Relaxed point defects in In6Se7 (P21/m)

Each is one defect in a periodic cell, named by the atoms that it adds and removes. Nearby atoms may have rearranged, and its site needn't be the most stable one. Unless it was free, the lattice is the bulk crystal's, which may come from another functional.

One In vacancy (In35Se42, charge +1), loosely relaxed in r2SCAN+rVV10:
77
Lattice="9.4653 0 0.0064 0 12.194 0 -3.3267 0 17.3893" pbc="T T T"
In 6.179 2.929 0.529
Se 1.48 7.104 0.522
In 6.221 7.12 0.519
Se 1.383 3.143 0.571
Se 1.382 11.077 0.574
In 6.176 11.32 0.576
Se 4.495 1.034 1.441
Se 4.697 5.066 1.533
Se 4.712 9.18 1.546
In -0.201 5.023 1.764
In -0.206 9.198 1.766
In -0.199 1.005 1.872
Se 7.795 7.109 2.695
Se 7.704 3.037 2.758
Se 7.709 11.185 2.778
In 4.549 2.926 3.709
In 4.402 11.31 3.78
Se 1.585 1.033 3.941
Se 1.575 5.1 3.917
In 4.282 7.12 3.869
Se 1.564 9.147 3.927
In 0.726 7.117 5.427
In 0.785 3.09 5.455
Se 6.069 5.074 5.517
Se 6.07 9.158 5.519
In 0.779 11.18 5.454
Se 6.097 1.037 5.56
In 7.591 7.123 6.444
In 7.65 3.082 6.47
In 7.641 11.166 6.456
Se 2.933 3.048 7.094
Se 2.888 7.113 7.079
Se 2.937 11.189 7.081
In 4.703 1.023 7.909
In 4.687 5.098 7.873
In 4.677 9.138 7.866
Se 0.057 1.002 8.587
Se 0.006 5.037 8.732
Se 0.025 9.192 8.716
Se 6.353 3.062 8.785
Se 6.339 7.128 8.776
Se 6.349 11.179 8.773
In 1.625 7.112 9.531
In 1.685 3.006 9.553
In 1.697 11.222 9.569
Se 3.436 1.02 10.316
Se 3.404 5.082 10.304
Se 3.402 9.153 10.299
In -1.474 1.023 10.703
In -1.315 5.022 11.016
In -1.326 9.185 10.978
Se 0.233 7.129 11.906
Se 0.246 2.932 11.95
In 5.532 5.047 11.983
In 5.522 9.161 11.976
Se 0.253 11.287 11.965
In 5.569 0.987 12.149
Se 4.514 3.07 13.444
Se 4.556 7.106 13.389
Se 4.516 11.119 13.449
In 1.967 5.052 13.511
In 1.718 9.105 13.595
In 0.511 1.003 14.276
Se -2.069 1.02 14.519
Se -1.708 5.115 14.577
Se -1.673 9.109 14.587
Se 1.453 3.126 15.596
In 6.202 3.19 15.612
In 6.22 7.114 15.583
In 6.211 11.041 15.608
Se 1.444 11.089 15.623
Se 1.344 7.092 15.708
In -0.248 5.001 16.804
Se 4.503 5.109 16.768
Se 4.516 9.097 16.764
Se 4.608 1.001 16.868
In -0.261 9.171 16.856

One In vacancy (In35Se42, charge +3), loosely relaxed in r2SCAN+rVV10:
77
Lattice="9.4653 0 0.0064 0 12.194 0 -3.3267 0 17.3893" pbc="T T T"
In 6.329 11.15 0.371
Se 1.378 3.157 0.535
Se 1.531 7.067 0.539
In 6.26 7.099 0.529
Se 1.37 11.064 0.561
In 6.057 2.742 0.725
Se 4.69 5.032 1.479
Se 4.542 0.655 1.607
Se 4.822 9.208 1.632
In -0.075 9.006 1.711
In -0.094 1.124 1.815
In -0.236 4.994 1.771
Se 7.805 7.082 2.734
Se 7.946 11.148 2.681
Se 7.712 3.007 2.792
In 5.502 11.426 3.673
Se 1.612 1.04 3.915
In 4.269 3.067 3.939
Se 1.538 5.09 3.914
In 4.211 7.214 3.859
Se 1.627 9.124 3.9
In 0.771 3.051 5.425
In 0.72 7.145 5.387
In 0.778 11.165 5.357
Se 6.05 5.12 5.513
Se 5.972 9.347 5.492
Se 6.109 1.016 5.618
In 7.576 7.175 6.349
In 7.692 3.22 6.514
In 7.764 11.214 6.629
Se 2.866 7.146 7.05
Se 2.911 3.071 7.083
Se 2.878 11.221 7.101
In 4.646 5.148 7.846
In 4.613 1.012 7.931
In 4.583 9.216 7.871
Se 0.026 0.991 8.614
Se 6.316 3.053 8.745
Se 6.311 7.227 8.665
Se 0.031 9.231 8.659
Se -0.013 5.073 8.795
Se 6.318 11.19 8.814
In 1.656 7.171 9.507
In 1.675 3.013 9.564
In 1.696 11.225 9.608
Se 3.398 5.114 10.285
Se 3.398 9.168 10.32
Se 3.414 1.036 10.358
In -1.631 1.14 10.606
In -1.524 9.18 10.746
In -1.318 4.991 11.087
Se 0.204 7.225 11.838
Se 0.198 2.866 11.925
In 5.504 5.103 11.972
Se 0.242 11.227 11.993
In 5.486 9.178 12.081
In 5.567 0.977 12.209
Se 4.543 3.103 13.43
Se 4.587 7.102 13.446
In 2.013 5.03 13.486
Se 4.487 11.149 13.502
In 0.796 9.116 13.688
In 0.524 0.991 14.202
Se -2.033 1.02 14.502
Se -1.629 5.047 14.55
Se -1.761 9.085 14.637
Se 1.384 11.017 15.522
In 6.211 3.175 15.575
In 6.25 6.95 15.6
In 6.204 11.117 15.614
Se 1.538 2.97 15.681
Se 1.321 7.212 15.717
In -0.123 4.908 16.702
Se 4.543 5.125 16.76
Se 4.581 9.085 16.761
Se 4.611 1.006 16.883
In -0.267 9.157 17

One In vacancy (In35Se42, charge -1), loosely relaxed in r2SCAN+rVV10:
77
Lattice="9.4653 0 0.0064 0 12.194 0 -3.3267 0 17.3893" pbc="T T T"
Se 1.499 3.061 0.515
In 6.25 3.053 0.531
Se 1.528 7.107 0.51
In 6.241 7.117 0.542
Se 1.505 11.153 0.507
In 6.246 11.18 0.54
Se 4.663 1.018 1.564
Se 4.712 5.079 1.6
Se 4.707 9.148 1.601
In -0.137 5.075 1.726
In -0.137 9.16 1.725
In -0.154 1.014 1.752
Se 7.797 3.056 2.702
Se 7.821 7.12 2.688
Se 7.791 11.173 2.706
Se 1.552 1.008 3.899
In 4.226 3.048 3.9
Se 1.546 5.074 3.907
In 4.216 7.101 3.916
Se 1.548 9.138 3.906
In 4.217 11.168 3.907
In 0.684 3.043 5.416
In 0.681 7.111 5.424
In 0.68 11.177 5.415
Se 6.062 1.022 5.481
Se 6.07 5.085 5.481
Se 6.068 9.152 5.474
In 7.565 3.045 6.448
In 7.562 11.185 6.447
In 7.561 7.115 6.457
Se 2.853 3.054 7.036
Se 2.856 7.12 7.047
Se 2.85 11.186 7.034
In 4.642 1.02 7.84
In 4.649 5.089 7.839
In 4.645 9.157 7.832
Se -0.112 1.006 8.599
Se -0.074 5.082 8.586
Se -0.075 9.133 8.593
Se 6.252 3.059 8.744
Se 6.254 11.182 8.744
Se 6.246 7.127 8.753
In 1.533 3.031 9.481
In 1.56 7.106 9.499
In 1.533 11.185 9.489
Se 3.325 1.013 10.23
Se 3.342 5.067 10.272
Se 3.343 9.149 10.268
In -1.322 5.05 10.934
In -1.304 9.182 10.949
In -1.367 1.014 10.967
Se 0.18 3.029 11.848
In 5.449 1.014 11.902
In 5.536 5.051 11.906
Se 0.157 7.108 11.853
In 5.544 9.167 11.895
Se 0.185 11.199 11.867
Se 4.587 3.052 13.397
In 2.019 4.987 13.391
Se 4.654 7.116 13.377
In 2.032 9.233 13.375
Se 4.608 11.172 13.4
Se -1.672 1.017 14.614
Se -1.625 5.077 14.583
Se -1.62 9.141 14.585
In 6.303 3.066 15.528
In 6.337 7.114 15.528
In 6.314 11.162 15.525
Se 1.492 3.064 15.681
Se 1.462 7.106 15.712
Se 1.503 11.163 15.686
In 0.01 1.015 16.621
In -0.053 5.051 16.74
In -0.042 9.169 16.733
Se 4.654 1.018 16.792
Se 4.62 5.084 16.765
Se 4.625 9.126 16.765

One In vacancy (In35Se42, charge -3), loosely relaxed in r2SCAN+rVV10:
77
Lattice="9.4653 0 0.0064 0 12.194 0 -3.3267 0 17.3893" pbc="T T T"
In 6.275 7.114 0.545
In 6.13 2.931 0.589
Se 1.444 3.144 0.595
Se 1.564 7.111 0.571
Se 1.436 11.083 0.591
In 6.134 11.289 0.58
Se 4.514 1.012 1.558
Se 4.725 5.101 1.645
Se 4.732 9.12 1.648
In -0.162 5.023 1.732
In -0.161 9.2 1.743
In -0.172 1.015 1.795
Se 7.747 3.038 2.741
Se 7.873 7.116 2.73
Se 7.738 11.194 2.743
In 4.323 2.932 3.814
In 4.366 11.3 3.826
Se 1.528 1.007 3.945
Se 1.548 5.076 3.947
In 4.189 7.106 3.923
Se 1.551 9.126 3.944
In 0.657 7.104 5.416
In 0.705 11.149 5.449
In 0.704 3.06 5.453
Se 6.065 5.103 5.543
Se 6.068 9.148 5.539
Se 6.068 1.03 5.596
In 7.585 3.08 6.501
In 7.573 7.125 6.512
In 7.584 11.176 6.494
Se 2.871 3.046 7.082
Se 2.856 7.121 7.077
Se 2.874 11.197 7.079
In 4.616 5.095 7.877
In 4.615 9.152 7.87
In 4.624 1.026 7.964
Se -0.047 1.003 8.505
Se -0.055 5.052 8.589
Se -0.052 9.149 8.586
Se 6.268 3.072 8.804
Se 6.243 7.126 8.798
Se 6.271 11.178 8.8
In 1.591 2.993 9.543
In 1.535 7.105 9.519
In 1.594 11.218 9.54
Se 3.315 5.079 10.304
Se 3.32 9.14 10.3
Se 3.342 1.008 10.371
In -1.472 1.006 10.72
In -1.406 5.08 10.885
In -1.406 9.129 10.875
Se 0.046 3.019 11.798
Se 0.079 7.103 11.841
Se 0.048 11.188 11.798
In 5.491 5.077 11.97
In 5.494 9.162 11.96
In 5.709 1.019 12.332
Se 4.583 7.127 13.427
Se 4.537 3.104 13.489
In 1.922 9.17 13.521
Se 4.559 11.134 13.5
In 1.954 5.027 13.551
In 1.466 1.002 13.779
Se -1.736 1.028 14.472
Se -1.683 5.1 14.611
Se -1.674 9.113 14.611
In 6.363 3.035 15.572
In 6.265 7.111 15.629
In 6.386 11.195 15.563
Se 1.439 11.043 15.742
Se 1.423 3.158 15.754
Se 1.391 7.116 15.751
Se 4.62 1.023 16.83
In -0.125 5.063 16.816
Se 4.596 5.139 16.771
Se 4.605 9.097 16.787
In -0.127 9.162 16.824

One In vacancy (In35Se42, charge +2, atomic moments summing to 0.7 μB), relaxed in r2SCAN+rVV10:
77
Lattice="9.4653 0 0.0064 0 12.194 0 -3.3267 0 17.3893" pbc="T T T"
In 6.285 11.208 0.426
Se 1.374 3.156 0.546
Se 1.499 7.092 0.53
In 6.258 7.119 0.501
In 6.098 2.805 0.639
Se 1.377 11.079 0.575
Se 4.513 0.818 1.457
Se 4.708 5.064 1.465
Se 4.792 9.178 1.592
In -0.225 5.012 1.788
In -0.139 9.108 1.765
In -0.159 1.082 1.863
Se 7.798 7.1 2.726
Se 7.798 11.177 2.747
Se 7.704 3.037 2.786
In 5.105 11.379 3.695
In 4.357 2.977 3.849
Se 1.62 1.043 3.909
Se 1.578 5.085 3.903
In 4.28 7.186 3.887
Se 1.627 9.12 3.903
In 0.784 3.068 5.43
In 0.731 7.12 5.392
In 0.821 11.169 5.379
Se 6.151 1.032 5.626
Se 6.089 5.101 5.572
Se 6.104 9.216 5.552
In 7.687 3.14 6.519
In 7.623 7.14 6.457
In 7.761 11.185 6.561
Se 2.927 3.06 7.096
Se 2.901 7.129 7.065
Se 2.934 11.202 7.091
In 4.664 1.025 7.924
In 4.664 5.119 7.88
In 4.658 9.172 7.866
Se 0.048 0.985 8.601
Se 0.05 9.221 8.637
Se 6.352 3.062 8.804
Se 0.01 5.068 8.796
Se 6.344 7.174 8.783
Se 6.357 11.189 8.8
In 1.663 7.161 9.507
In 1.68 2.999 9.562
In 1.717 11.216 9.581
Se 3.433 1.028 10.35
Se 3.394 5.103 10.306
Se 3.412 9.164 10.308
In -1.621 1.093 10.598
In -1.549 9.139 10.7
In -1.352 4.979 11.048
Se 0.182 7.233 11.83
Se 0.184 2.864 11.914
In 5.494 5.103 12.004
Se 0.246 11.235 11.968
In 5.474 9.192 12.074
In 5.567 0.979 12.208
Se 4.534 3.094 13.445
In 1.957 5.038 13.468
Se 4.574 7.118 13.453
Se 4.48 11.158 13.511
In 0.784 9.127 13.683
In 0.528 0.997 14.171
Se -2.024 1.021 14.511
Se -1.645 5.065 14.55
Se -1.765 9.1 14.633
Se 1.404 11.028 15.513
Se 1.527 3.024 15.608
In 6.219 3.178 15.585
In 6.238 6.971 15.601
In 6.202 11.122 15.626
Se 1.319 7.204 15.67
In -0.157 4.922 16.726
Se 4.538 5.133 16.764
Se 4.569 9.128 16.777
Se 4.622 1.026 16.876
In -0.28 9.159 16.986

One Se vacancy (In36Se41, charge +2), loosely relaxed in r2SCAN+rVV10:
77
Lattice="9.4653 0 0.0064 0 12.194 0 -3.3267 0 17.3893" pbc="T T T"
Se 1.495 7.102 0.546
Se 1.491 3.046 0.572
In 6.264 3.055 0.58
In 6.277 7.119 0.577
Se 1.485 11.178 0.572
In 6.261 11.187 0.58
Se 4.707 1.026 1.637
Se 4.715 5.092 1.628
Se 4.708 9.14 1.629
In -0.205 1.018 1.854
In -0.207 5.084 1.862
In -0.224 9.163 1.873
Se 7.77 3.052 2.807
Se 7.772 7.119 2.813
Se 7.754 11.194 2.814
Se 1.591 1.012 3.921
In 4.184 3.071 3.867
In 4.222 7.114 3.885
Se 1.542 9.159 3.945
In 4.191 11.175 3.862
Se 1.559 5.069 3.952
Se 5.951 1.024 5.462
In 0.697 3.024 5.451
In 0.715 7.119 5.454
In 0.706 11.208 5.464
Se 6.064 5.068 5.559
Se 6.049 9.162 5.56
In 7.528 11.231 6.345
In 7.53 2.997 6.364
In 7.593 7.116 6.461
Se 2.853 3.004 7.139
Se 2.916 7.115 7.081
Se 2.848 11.223 7.161
In 4.682 1.014 7.881
In 4.683 5.091 7.893
In 4.684 9.128 7.908
Se -0.027 5.038 8.534
Se -0.02 9.173 8.545
Se 6.396 2.953 8.791
Se 6.345 7.12 8.8
Se 6.411 11.283 8.787
In 1.52 7.102 9.434
In 1.757 3.254 9.6
In 1.768 10.947 9.628
Se 3.243 1.007 10.267
Se 3.43 5.152 10.324
Se 3.436 9.053 10.352
In -1.799 0.999 10.8
In -1.439 5.08 10.775
In -1.436 9.116 10.778
Se -0.015 2.876 11.563
Se -0.008 11.319 11.586
Se 0.086 7.093 11.757
In 5.224 1.006 12.138
In 5.561 5.05 12.094
In 5.566 9.164 12.106
In 1.679 1.01 13.498
In 1.776 5.067 13.483
Se 4.582 7.106 13.495
In 1.714 9.155 13.468
Se 4.498 3.105 13.57
Se 4.491 11.116 13.578
Se -1.648 1.021 14.602
Se -1.635 5.071 14.592
Se -1.641 9.155 14.6
In 6.333 3.059 15.595
In 6.329 7.107 15.57
In 6.33 11.185 15.594
Se 1.4 3.052 15.789
Se 1.439 7.111 15.756
Se 1.396 11.166 15.791
In -0.142 5.088 16.838
In -0.144 9.131 16.841
In -0.154 1.016 16.854
Se 4.642 1.022 16.863
Se 4.644 5.085 16.871
Se 4.646 9.144 16.879

One Se vacancy (In36Se41, charge +4), relaxed in r2SCAN+rVV10:
77
Lattice="9.4653 0 0.0064 0 12.194 0 -3.3267 0 17.3893" pbc="T T T"
In 6.408 11.178 0.359
Se 1.522 7.147 0.531
Se 1.451 11.184 0.534
Se 1.52 3.032 0.561
In 6.352 3.083 0.589
In 6.363 7.091 0.583
Se 4.804 0.909 1.671
Se 4.745 5.094 1.67
Se 4.791 9.25 1.7
In -0.138 1.113 1.847
In -0.133 9.041 1.87
In -0.22 5.063 1.959
Se 7.873 11.182 2.749
Se 7.758 3.026 2.872
Se 7.761 7.119 2.865
In 5.293 11.185 3.617
In 4.241 7.146 3.84
Se 1.626 0.998 3.901
In 4.248 3.015 3.852
Se 1.577 5.083 3.969
Se 1.598 9.199 3.954
In 0.715 2.994 5.392
In 0.699 7.17 5.407
In 0.691 11.229 5.407
Se 5.902 0.916 5.534
Se 6.005 5.045 5.562
Se 5.955 9.253 5.601
In 7.563 3.04 6.371
In 7.597 7.067 6.449
In 7.599 11.189 6.535
Se 2.846 7.129 7.064
Se 2.795 3.003 7.157
Se 2.753 11.214 7.209
In 4.552 0.984 7.946
In 4.594 5.108 7.867
In 4.548 9.163 7.939
Se -0.124 5.037 8.468
Se -0.112 9.164 8.526
Se 6.36 2.888 8.731
Se 6.265 7.151 8.724
Se 6.333 11.278 8.847
In 1.438 7.095 9.407
In 1.682 3.255 9.598
In 1.673 10.956 9.641
Se 3.175 1.019 10.331
Se 3.368 5.172 10.311
Se 3.342 9.039 10.387
In -1.528 5.088 10.726
In -1.914 1.029 10.818
In -1.527 9.12 10.768
Se -0.105 2.904 11.534
Se -0.117 11.339 11.552
Se 0.021 7.079 11.721
In 5.486 5.048 12.069
In 5.501 9.149 12.122
In 5.162 1.027 12.196
In 1.566 1.016 13.463
In 1.624 5.071 13.535
Se 4.57 7.086 13.535
In 1.668 9.135 13.452
Se 4.47 3.141 13.624
Se 4.465 11.107 13.624
Se -1.587 9.149 14.55
Se -1.605 1.04 14.566
Se -1.552 5.07 14.604
In 6.394 3.063 15.545
In 6.419 7.114 15.504
In 6.406 11.184 15.503
Se 1.448 7.155 15.849
Se 1.348 11.166 15.753
Se 1.421 2.994 15.875
In -0.173 0.986 16.887
Se 4.692 1.057 16.874
In -0.091 5.079 16.877
Se 4.725 5.079 16.94
Se 4.701 9.113 16.894
In -0.159 9.168 16.881

One Se vacancy (In36Se41, charge -2), relaxed in r2SCAN+rVV10:
77
Lattice="9.4653 0 0.0064 0 12.194 0 -3.3267 0 17.3893" pbc="T T T"
Se 1.502 3.076 0.525
In 6.14 3.168 0.628
Se 1.459 7.115 0.597
In 6.221 7.116 0.616
Se 1.505 11.186 0.56
In 6.13 11.033 0.657
Se 4.769 1.009 1.611
In -0.197 5.044 1.736
Se 4.663 5.118 1.683
Se 4.659 9.086 1.703
In -0.204 9.145 1.753
In -0.055 0.997 1.876
Se 7.767 2.999 2.744
Se 7.797 7.081 2.776
Se 7.759 11.183 2.759
Se 1.57 5.047 3.939
Se 1.57 9.132 3.941
Se 1.601 0.994 4.045
In 4.312 3.026 3.967
In 4.311 7.094 4.035
In 4.322 11.18 3.967
In 0.706 7.094 5.398
In 0.707 3.062 5.462
In 0.711 11.12 5.473
Se 6.098 1.028 5.601
Se 6.115 5.079 5.594
Se 6.102 9.143 5.593
In 7.635 7.112 6.549
In 7.612 11.186 6.541
In 7.626 3.05 6.574
Se 2.901 3.053 7.102
Se 2.895 7.112 7.085
Se 2.912 11.179 7.098
In 4.648 1.025 7.939
In 4.641 5.092 7.917
In 4.641 9.146 7.922
Se -0.01 0.992 8.526
Se 0.01 9.135 8.518
Se -0.025 5.061 8.551
Se 6.298 7.133 8.843
Se 6.299 11.182 8.844
Se 6.287 3.063 8.861
In 1.579 3.024 9.54
In 1.582 7.108 9.535
In 1.6 11.167 9.55
Se 3.323 5.076 10.344
Se 3.337 1.009 10.363
Se 3.347 9.135 10.353
In -1.452 0.994 10.744
In -1.456 9.123 10.733
In -1.426 5.071 10.808
Se 0.038 3.025 11.813
Se 0.055 7.115 11.8
Se 0.034 11.164 11.802
In 5.521 5.113 12.039
In 5.587 1.026 12.146
In 5.564 9.17 12.119
In 1.858 1.049 13.355
Se 4.483 3.076 13.457
In 1.905 5.123 13.511
Se 4.482 7.126 13.47
In 1.886 9.197 13.473
Se 4.447 11.207 13.484
Se -1.688 5.177 14.47
Se -1.756 9.108 14.465
Se -1.931 1.034 14.578
In 6.325 3.245 15.507
In 6.238 7.123 15.602
In 6.277 11.045 15.557
Se 1.382 3.014 15.718
Se 1.416 11.243 15.747
Se 1.384 7.134 15.764
Se 4.498 4.989 16.677
Se 4.492 9.203 16.701
In -0.209 1.019 16.787
In -0.189 5.089 16.787
In -0.202 9.16 16.791

One Se vacancy (In36Se41, charge -1, atomic moments summing to 0.6 μB), loosely relaxed in r2SCAN+rVV10:
77
Lattice="9.4653 0 0.0064 0 12.194 0 -3.3267 0 17.3893" pbc="T T T"
Se 1.499 3.099 0.476
Se 1.503 11.142 0.501
Se 1.43 7.111 0.554
In 6.196 7.115 0.633
In 6.111 3.195 0.67
In 6.099 11.002 0.697
Se 4.764 1.007 1.622
Se 4.632 5.141 1.703
Se 4.629 9.061 1.726
In -0.113 1.006 1.834
In -0.204 5.044 1.777
In -0.206 9.152 1.794
Se 7.738 3.032 2.757
Se 7.802 7.09 2.764
Se 7.751 11.16 2.764
Se 1.577 5.054 3.929
Se 1.578 9.134 3.932
Se 1.587 1.002 4.006
In 4.32 3.029 4.001
In 4.32 11.184 4.006
In 4.32 7.096 4.083
In 0.72 7.097 5.413
In 0.721 3.057 5.455
In 0.722 11.144 5.457
Se 6.114 1.032 5.604
Se 6.129 5.088 5.597
Se 6.114 9.148 5.6
In 7.65 7.12 6.549
In 7.633 11.19 6.538
In 7.645 3.059 6.564
Se 2.905 3.06 7.09
Se 2.898 7.115 7.083
Se 2.914 11.177 7.091
In 4.654 1.027 7.933
In 4.653 5.093 7.916
In 4.653 9.156 7.926
Se -0.025 0.995 8.529
Se -0.008 9.139 8.519
Se -0.039 5.06 8.552
Se 6.302 7.135 8.843
Se 6.308 11.188 8.839
Se 6.295 3.06 8.851
In 1.569 3.023 9.519
In 1.566 7.106 9.515
In 1.587 11.166 9.535
Se 3.315 5.075 10.332
Se 3.333 9.138 10.344
Se 3.332 1.007 10.351
In -1.473 9.124 10.737
In -1.471 0.996 10.751
In -1.441 5.073 10.812
Se 0.034 3.025 11.806
Se 0.052 7.115 11.794
Se 0.026 11.163 11.797
In 5.495 5.102 12.013
In 5.554 1.017 12.108
In 5.534 9.162 12.081
In 1.816 1.046 13.354
Se 4.498 3.069 13.467
In 1.858 5.125 13.495
Se 4.496 7.12 13.48
In 1.835 9.197 13.454
Se 4.472 11.196 13.502
Se -1.635 5.176 14.47
Se -1.698 9.08 14.451
Se -1.901 1.02 14.599
In 6.35 3.253 15.471
In 6.325 11.004 15.515
In 6.271 7.114 15.558
Se 1.421 3.01 15.752
Se 1.388 7.139 15.786
Se 1.442 11.245 15.774
Se 4.538 4.998 16.725
In -0.193 1.021 16.797
In -0.18 5.084 16.805
In -0.196 9.17 16.811
Se 4.53 9.199 16.755

One interstitial In atom (In37Se42, charge +1), loosely relaxed in r2SCAN+rVV10:
79
Lattice="9.4653 0 0.0064 0 12.194 0 -3.3267 0 17.3893" pbc="T T T"
Se 1.489 3.041 0.549
In 6.284 3.107 0.548
Se 1.48 7.122 0.501
In 6.298 7.054 0.515
In 6.251 11.18 0.462
Se 1.402 11.184 0.578
Se 4.686 9.116 1.53
Se 4.703 1.026 1.564
Se 4.71 5.087 1.629
In -0.218 1.093 1.767
In -0.191 5.075 1.836
In -0.218 9.048 1.771
In 3.09 11.154 2.697
Se 7.756 11.167 2.73
Se 7.778 3.06 2.828
Se 7.778 7.094 2.832
Se 1.485 0.984 3.934
Se 1.635 5.071 3.87
Se 1.494 9.127 3.933
In 4.359 3.038 4.024
In 4.356 7.121 4.007
In 5.439 11.187 4.239
In 0.609 3.098 5.358
In 0.616 7.019 5.371
In 0.636 11.152 5.475
Se 6.075 5.117 5.647
Se 6.215 1.049 5.768
Se 6.22 9.124 5.777
In 7.666 3.205 6.782
In 7.686 7.014 6.808
In 7.731 11.189 6.943
Se 2.782 3.045 7.072
Se 2.782 7.132 7.084
Se 2.832 11.185 7.093
In 4.537 1.038 7.949
In 4.518 5.093 7.894
In 4.536 9.151 7.951
Se -0.18 1.008 8.592
Se -0.193 5.066 8.608
Se -0.185 9.141 8.603
Se 6.116 3.077 8.915
Se 6.109 7.116 8.923
Se 6.09 11.195 8.991
In 1.5 3.038 9.523
In 1.489 7.108 9.527
In 1.483 11.178 9.522
Se 3.209 5.078 10.33
Se 3.21 1.021 10.353
Se 3.206 9.133 10.357
In -1.504 1.014 10.901
In -1.517 5.072 10.923
In -1.502 9.142 10.915
Se 0.021 3.043 11.818
Se 0.014 7.1 11.827
Se 0.019 11.181 11.834
In 5.416 1.056 11.983
In 5.394 5.084 11.983
In 5.404 9.144 11.972
In 1.834 1.024 13.409
In 1.825 5.086 13.384
In 1.819 9.138 13.401
Se 4.489 11.198 13.42
Se 4.513 3.069 13.488
Se 4.527 7.121 13.49
Se -1.669 9.161 14.549
Se -1.683 1.013 14.564
Se -1.642 5.068 14.588
In 6.326 3.05 15.531
In 6.349 7.114 15.493
In 6.227 11.182 15.498
Se 1.428 3.08 15.729
Se 1.414 7.079 15.68
Se 1.365 11.187 15.696
In -0.12 1.08 16.718
In -0.11 9.076 16.688
Se 4.563 1.025 16.804
In -0.103 5.083 16.793
Se 4.666 5.068 16.825
Se 4.567 9.144 16.806

One interstitial In atom (In37Se42, charge +3), loosely relaxed in r2SCAN+rVV10:
79
Lattice="9.4653 0 0.0064 0 12.194 0 -3.3267 0 17.3893" pbc="T T T"
Se 1.421 3.021 0.488
In 6.241 3.156 0.513
In 6.238 7.002 0.529
Se 1.423 7.151 0.482
In 6.208 11.185 0.454
Se 1.477 11.192 0.781
Se 4.649 1.065 1.522
Se 4.649 9.114 1.516
Se 4.62 5.076 1.621
In -0.241 1.079 1.782
In -0.233 9.087 1.783
In -0.242 5.076 1.865
Se 7.686 11.18 2.749
Se 7.687 3.038 2.765
Se 7.695 7.129 2.766
In 3.189 11.176 2.796
Se 1.599 5.082 3.844
Se 1.452 1.007 3.923
Se 1.455 9.163 3.927
In 4.463 3.038 4.009
In 4.454 7.124 4.018
In 5.464 11.185 4.295
In 0.733 3.122 5.434
In 0.733 7.038 5.439
In 0.618 11.187 5.491
Se 6.148 5.091 5.631
Se 6.203 1.026 5.781
Se 6.195 9.142 5.784
In 7.754 3.192 6.765
In 7.745 6.997 6.76
In 7.768 11.188 7.003
Se 2.836 3.057 7.101
Se 2.836 7.117 7.101
Se 2.832 11.183 7.087
In 4.597 5.088 7.897
In 4.548 1.013 7.961
In 4.546 9.167 7.968
Se -0.165 1.008 8.597
Se -0.178 5.067 8.58
Se -0.161 9.127 8.584
Se 6.175 3.053 8.868
Se 6.172 7.128 8.871
Se 6.1 11.19 9.015
In 1.518 3.048 9.541
In 1.518 7.097 9.543
In 1.491 11.171 9.516
Se 3.25 5.075 10.323
Se 3.211 1.025 10.35
Se 3.209 9.125 10.355
In -1.5 1.014 10.906
In -1.538 5.073 10.887
In -1.504 9.126 10.888
Se 0.01 3.056 11.819
Se 0.001 7.091 11.814
Se 0.014 11.165 11.818
In 5.407 1.065 11.97
In 5.393 5.083 12.009
In 5.411 9.108 11.969
In 1.808 1.001 13.363
In 1.815 5.079 13.352
In 1.817 9.158 13.367
Se 4.438 11.186 13.364
Se 4.495 3.063 13.513
Se 4.503 7.113 13.509
Se -1.727 0.954 14.599
Se -1.63 5.075 14.568
Se -1.726 9.2 14.59
In 6.115 11.174 15.427
In 6.324 3.053 15.485
In 6.328 7.103 15.48
Se 1.427 3.074 15.709
Se 1.443 7.072 15.712
Se 1.309 11.171 15.705
In -0.135 1.088 16.706
In -0.128 9.052 16.692
Se 4.607 0.945 16.816
In -0.143 5.074 16.774
Se 4.615 9.241 16.82
Se 4.639 5.088 16.865

One interstitial In atom (In37Se42, charge -1), relaxed in r2SCAN+rVV10:
79
Lattice="9.4653 0 0.0064 0 12.194 0 -3.3267 0 17.3893" pbc="T T T"
Se 1.437 3.045 0.54
Se 1.48 6.683 0.522
Se 1.485 11.607 0.544
In 6.167 3.051 0.602
In 6.131 7.03 0.605
In 6.126 11.267 0.587
In 2.179 9.143 1.499
Se 4.617 1.073 1.609
Se 4.631 5.028 1.628
In -0.245 1.048 1.805
In -0.231 5.026 1.782
In 8.882 9.15 1.794
Se 4.85 9.142 1.946
Se 7.753 3.046 2.791
Se 7.684 7.012 2.826
Se 7.65 11.266 2.828
Se 1.545 1.018 3.971
In 4.274 3.04 4.003
Se 1.572 5.035 3.951
In 4.424 7.041 4.093
In 4.434 11.282 4.074
Se 1.926 9.12 4.319
In 0.731 3.04 5.474
In 0.754 7.038 5.485
In 0.754 11.198 5.5
Se 6.167 1.058 5.635
Se 6.142 5.066 5.625
Se 6.118 9.154 5.618
In 7.68 3.072 6.633
In 7.648 7.118 6.562
In 7.649 11.189 6.571
Se 2.919 3.053 7.111
Se 2.947 11.224 7.142
Se 2.938 7.075 7.155
In 4.676 1.036 7.943
In 4.667 5.083 7.941
In 4.667 9.155 7.925
Se 0.034 9.128 8.517
Se -0.02 0.998 8.555
Se -0.024 5.068 8.576
Se 6.292 3.065 8.889
Se 6.315 7.129 8.858
Se 6.315 11.188 8.864
In 1.584 3.035 9.534
In 1.599 11.173 9.547
In 1.594 7.097 9.558
Se 3.333 1.02 10.366
Se 3.33 5.06 10.367
Se 3.343 9.136 10.356
In -1.426 9.132 10.718
In -1.414 0.994 10.807
In -1.409 5.079 10.831
Se 0.064 3.031 11.824
Se 0.058 7.126 11.83
Se 0.066 11.15 11.818
In 5.555 1.046 12.038
In 5.549 5.076 12.035
In 5.588 9.159 12.047
In 1.957 1.042 13.322
In 1.928 5.103 13.314
In 2.036 9.186 13.269
Se 4.497 7.111 13.41
Se 4.492 11.209 13.413
Se 4.502 3.064 13.456
Se -1.98 9.152 14.437
Se -1.829 1.02 14.512
Se -1.807 5.074 14.505
In 6.226 3.062 15.584
In 6.163 7.075 15.589
In 6.155 11.217 15.608
Se 1.396 3.06 15.687
Se 1.444 7.019 15.686
Se 1.427 11.266 15.669
In -0.086 9.138 16.276
In -0.172 1.087 16.668
In -0.17 5.009 16.69
Se 4.423 9.141 16.703
Se 4.476 1.015 16.766
Se 4.468 5.063 16.751
